Relaxed structures: I4mm Pb2ZrTiO6(100) [perovskite (110)] on F-43m LiZnN(110)

1 cell of Pb2ZrTiO6(100) on 3 of LiZnN(110), with [010] along [1-1-2]; the film is strained by +4.7% and +1.6% in the plane and −1.6% along its normal. The learned potential PET-MAD placed the film on the substrate, for up to three pairs of terminations. DFT then relaxed up to 6 Å on each side of the interface, with the rest of the substrate held and the rest of the film rigid, and the same atoms of each slab alone.

The interface (39 Li, 39 N, 42 O, 14 Pb, 7 Ti, 39 Zn and 7 Zr atoms), relaxed in r2SCAN+rVV10:
187
Lattice="3.4364 4.8597 0 -6.8727 4.8597 0 0 0 56" pbc="T T F"
Li -0.003 0.002 7.307
Li -3.439 4.862 7.307
Li -0.003 4.862 7.307
N -1.715 3.62 7.665
N 1.721 3.62 7.665
N -1.715 8.48 7.665
Zn -3.436 2.649 7.822
Zn 0 2.649 7.822
Zn -3.436 7.509 7.822
N 0 1.207 9.288
Zn -5.156 4.84 9.263
Zn -1.72 4.84 9.263
Zn 1.717 4.84 9.263
N -3.436 6.067 9.288
N 0 6.067 9.288
Li -1.718 2.38 9.401
Li -5.154 7.239 9.401
Li -1.718 7.239 9.401
Li -0.001 0.005 11.02
Li -3.437 4.864 11.02
Li -0.001 4.864 11.02
Zn -3.436 2.446 11.06
Zn 0.001 2.446 11.06
N -5.154 3.646 11.05
N -1.717 3.645 11.05
N 1.719 3.645 11.05
Zn -3.436 7.306 11.06
N 0 1.215 12.747
Li -1.718 2.43 12.747
Li 1.718 2.43 12.747
Zn -5.154 4.86 12.747
Zn -1.718 4.86 12.747
Zn 1.718 4.86 12.747
N -3.436 6.075 12.747
N 0 6.075 12.747
Li -1.718 7.29 12.747
Li 0 0 14.465
Zn -3.436 2.43 14.465
Zn 0 2.43 14.465
N -5.154 3.645 14.465
N -1.718 3.645 14.465
N 1.718 3.645 14.465
Li -3.436 4.86 14.465
Li 0 4.86 14.465
Zn -3.436 7.29 14.465
N 0 1.215 16.183
Li -1.718 2.43 16.183
Li 1.718 2.43 16.183
Zn -5.154 4.86 16.183
Zn -1.718 4.86 16.183
Zn 1.718 4.86 16.183
N -3.436 6.075 16.183
N 0 6.075 16.183
Li -1.718 7.29 16.183
Li 0 0 17.901
Zn -3.436 2.43 17.901
Zn 0 2.43 17.901
N -5.154 3.645 17.901
N -1.718 3.645 17.901
N 1.718 3.645 17.901
Li -3.436 4.86 17.901
Li 0 4.86 17.901
Zn -3.436 7.29 17.901
N 0 1.215 19.619
Li -1.718 2.43 19.619
Li 1.718 2.43 19.619
Zn -5.154 4.86 19.619
Zn -1.718 4.86 19.619
Zn 1.718 4.86 19.619
N -3.436 6.075 19.619
N 0 6.075 19.619
Li -1.718 7.29 19.619
Li 0 0 21.337
Zn -3.436 2.43 21.337
Zn 0 2.43 21.337
N -5.155 3.645 21.337
N -1.718 3.645 21.337
N 1.718 3.645 21.337
Li -3.436 4.86 21.337
Li 0 4.86 21.337
Zn -3.436 7.29 21.337
N 0 1.215 23.056
Li -1.718 2.43 23.056
Li 1.718 2.43 23.056
Zn -5.154 4.86 23.056
Zn -1.718 4.86 23.056
Zn 1.718 4.86 23.056
N -3.436 6.075 23.056
N 0 6.075 23.056
Li -1.718 7.29 23.056
Zn -0.022 2.453 24.744
N 1.723 3.646 24.738
Li -6.854 4.882 24.745
Zn -3.437 7.306 24.738
Zn -3.408 2.427 24.766
N -1.728 3.657 24.825
Li -3.413 4.862 24.789
Li -0.056 4.87 24.844
N -1.717 8.495 24.752
Li 1.671 2.407 26.376
Zn 1.786 4.864 26.448
Li -1.685 7.228 26.401
N 0.015 1.245 26.464
Li -1.673 2.394 26.5
Zn -5.16 4.832 26.478
N -3.47 6.051 26.478
N 0.009 6.075 26.495
Zn -1.821 4.855 26.688
Zn -3.474 7.428 27.932
Zn -3.455 2.585 28.105
N 1.779 3.688 28.12
N -1.768 8.413 28.1
Zn 0.114 2.544 28.166
Li 0.17 4.929 28.182
Li -0.012 0.019 28.342
N -1.687 3.573 28.407
Li -4.415 5.213 28.837
O 0.84 1.192 29.467
O -0.44 5.999 29.553
O -3.296 5.9 30.235
Zr -1.698 4.524 30.324
Pb -1.828 7.865 30.561
Pb 1.518 5.648 30.766
Ti -5.294 7.031 30.803
O 0.234 3.486 30.865
O -4.02 8.28 31.739
O -2.454 3.214 31.836
O -0.798 5.779 32.147
O -5.729 5.922 32.154
Pb -0.429 3.27 33.296
O 1.85 5.832 33.346
Ti -0.12 6.962 33.353
O -1.481 8.257 33.439
Zr -3.482 9.377 33.401
Pb -3.726 5.583 33.541
O -2.402 3.343 34.679
O -5.759 5.766 34.792
O -4.094 8.071 34.827
O -0.594 5.868 34.855
O 0.217 3.273 36.188
Zr -1.758 4.567 36.186
O -3.244 5.847 36.184
Pb 1.384 5.906 36.193
Ti -5.259 6.987 36.188
Pb -2.091 8.063 36.188
O -4.09 8.071 37.541
O -2.376 3.212 37.622
O -5.761 5.765 37.578
O -0.604 5.766 37.587
Pb -0.373 3.204 38.983
O 1.91 5.847 38.979
Pb -3.771 5.906 38.988
Ti -0.105 6.987 38.983
O -1.501 8.133 38.983
Zr -3.476 9.427 38.981
O -2.372 3.211 40.336
O -5.759 5.766 40.382
O -0.606 5.765 40.373
O -4.094 8.071 40.417
O 0.217 3.273 41.778
Zr -1.758 4.567 41.776
O -3.244 5.847 41.774
Pb 1.384 5.906 41.783
Ti -5.259 6.987 41.778
Pb -2.091 8.063 41.778
O -4.09 8.071 43.131
O -2.376 3.212 43.212
O -5.761 5.765 43.168
O -0.604 5.766 43.177
Pb -0.349 3.126 44.449
O 1.951 5.855 44.63
Ti -0.132 6.972 44.595
O -1.518 8.177 44.561
Zr -3.421 9.394 44.557
Pb -3.728 5.636 44.72
O -2.388 3.343 45.694
O -5.778 5.691 46.104
O -0.518 5.91 46.061
O -4.139 8.132 46.052
Ti 1.571 2.362 47.197
O -3.056 5.783 47.246
O 0.051 3.425 47.328
Pb 1.383 5.764 47.28
Zr -1.913 4.168 47.384
Pb -2.367 7.825 47.764
O -2.776 2.781 48.392
O -4.482 7.523 48.697

The strained slab of I4mm Pb2ZrTiO6(100) [perovskite (110)] alone (42 O, 14 Pb, 7 Ti and 7 Zr atoms), relaxed in r2SCAN+rVV10:
70
Lattice="3.4364 4.8597 0 -6.8727 4.8597 0 0 0 33.6" pbc="T T F"
O -5.415 6.25 7.077
O -0.491 6.213 7.519
Pb -5.13 4.133 7.939
O -0.087 3.293 8.434
Zr -1.47 4.88 8.534
Pb 1.546 6.095 8.452
Ti 1.44 2.255 8.582
O -3.38 5.312 8.552
O -4.17 8.207 9.54
O -2.445 2.961 9.805
O -5.863 5.742 9.776
O -0.785 5.589 10.218
Ti -0.111 7.028 11.236
O -1.49 8.245 11.207
Zr -3.528 9.289 11.158
Pb -0.391 3.067 11.269
Pb -3.78 5.637 11.284
O 1.9 5.784 11.275
O -2.379 3.318 12.493
O -5.769 5.747 12.617
O -4.103 8.053 12.653
O -0.593 5.924 12.768
O 0.208 3.255 14.013
Zr -1.767 4.549 14.012
O -3.254 5.828 14.009
Pb 1.374 5.887 14.019
Ti -5.269 6.969 14.014
Pb -2.101 8.045 14.014
O -2.385 3.193 15.448
O -5.77 5.747 15.404
O -0.614 5.747 15.412
O -4.1 8.053 15.367
Pb -0.383 3.185 16.809
O 1.901 5.828 16.805
Pb -3.78 5.887 16.814
Ti -0.114 6.969 16.809
O -1.511 8.115 16.808
Zr -3.485 9.409 16.807
O -2.382 3.193 18.162
O -5.769 5.747 18.207
O -0.616 5.747 18.199
O -4.103 8.053 18.243
O 0.208 3.255 19.603
Zr -1.767 4.549 19.602
O -3.254 5.828 19.6
Pb 1.374 5.887 19.609
Ti -5.269 6.969 19.604
Pb -2.101 8.045 19.604
O -2.385 3.193 21.038
O -5.77 5.747 20.994
O -0.614 5.747 21.003
O -4.1 8.053 20.957
Pb -0.358 3.107 22.275
Ti -0.142 6.954 22.42
O -1.527 8.158 22.387
Zr -3.43 9.376 22.383
Pb -3.737 5.618 22.546
O 1.941 5.837 22.455
O -2.397 3.324 23.52
O -5.788 5.673 23.93
O -0.527 5.892 23.887
O -4.149 8.113 23.878
Ti 1.561 2.344 25.023
Pb 1.374 5.745 25.106
O -3.066 5.765 25.072
O 0.041 3.407 25.154
Zr -1.923 4.15 25.21
Pb -2.377 7.806 25.59
O -2.786 2.762 26.217
O -4.492 7.505 26.523
